Relaxed structures from a DFT study of the aqueous cleavage of the Zn-O bond of Zn(OH)(H2O)2-OIn(OH)2(H2O) (a cluster model of an oxide of In, Ga, Zn or Sn, such as IGZO or ITO) by F⁻; 3 further explicit waters

They can include metastable forms and fragments. Learned potentials proposed many of the starting structures.

The reactants' complex (1 F, 15 H, 1 In, 10 O and 1 Zn atoms, charge -1, singlet), relaxed in B3LYP-D4 in a continuum of water:
28
pbc="F F F"
O 0.074 -1.21 2.138
In -1.479 -1.4 0.746
O -2.953 -2.811 0.423
O -0.111 -3.01 -0.264
O -0.877 -0.018 -0.804
Zn -0.024 1.67 -0.113
O -1.364 2.26 1.311
O 1.391 0.826 1.076
O 0.554 2.936 -1.419
F 3.161 -0.119 -0.469
O 3.042 2.017 -2.075
O -2.681 0.14 1.651
O 1.308 -1.381 -1.8
H 0.636 -2 2.122
H -3.792 -2.45 0.745
H 0.528 -2.523 -0.866
H -0.615 -3.607 -0.84
H -1.604 0.17 -1.418
H 2.129 0.443 0.499
H 0.969 0.039 1.543
H 0.619 3.821 -1.031
H -1.958 2.97 1.024
H 2.148 2.388 -1.851
H 3.126 1.224 -1.492
H -2.865 -0.067 2.579
H -1.963 1.425 1.513
H 0.541 -0.79 -1.62
H 2.061 -0.947 -1.309

The products' complex (1 F, 15 H, 1 In, 10 O and 1 Zn atoms, charge -1, singlet), relaxed in B3LYP-D4 in a continuum of water:
28
pbc="F F F"
O 1.508 0.748 -0.72
In 0.736 -0.845 -1.798
O -0.116 -2.144 -0.37
O 2.192 -1.84 -2.874
O -0.775 -0.139 -3.042
Zn -0.59 0.541 2.275
O -1.7 -0.447 0.882
O -0.918 2.437 2.087
O 1.352 0.114 1.798
F -0.923 -0.328 3.946
O 1.549 -2.591 1.643
O -2.306 1.135 -1.213
O -0.347 2.89 -0.407
H 0.896 1.514 -0.742
H -0.543 -2.901 -0.799
H -1.15 -1.164 0.439
H 2.688 -2.419 -2.274
H -1.978 0.15 0.13
H -0.388 2.94 2.721
H -1.179 -0.877 -3.524
H 1.472 0.366 0.818
H 1.511 -0.865 1.829
H 0.944 -2.537 0.847
H 2.4 -2.9 1.298
H -1.834 0.645 -1.94
H -1.689 1.874 -0.999
H -0.535 2.806 0.588
H -0.276 3.836 -0.598

An intermediate (1 F, 15 H, 1 In, 10 O and 1 Zn atoms, charge -1, singlet), relaxed in B3LYP-D4 in a continuum of water:
28
pbc="F F F"
O -0.784 1.975 2.361
In 0.586 1.605 0.478
O -1.097 2.292 -0.582
O 1.602 0.846 -1.253
O 0.296 -0.423 1.097
Zn -1.605 -0.992 0.837
O -2.148 -0.088 -0.944
O -0.146 -0.762 -2.617
O -2.453 -0.021 2.285
F -1.641 -2.878 0.476
O 2.49 -1.537 -0.523
O 1.961 2.852 1.386
O 0.362 -3.19 -1.282
H -1.485 1.229 2.388
H -1.631 2.865 -0.011
H 0.515 -0.158 -2.185
H 2.121 1.515 -1.723
H -1.885 0.881 -0.829
H 0.049 -1.653 -2.245
H -1.502 -0.398 -1.64
H -3.363 0.234 2.079
H -0.286 1.899 3.19
H 3.242 -1.481 0.083
H -0.356 -3.119 -0.607
H 2.304 -0.602 -0.832
H 2.777 2.849 0.865
H 1.142 -2.751 -0.882
H 0.939 -0.988 0.63
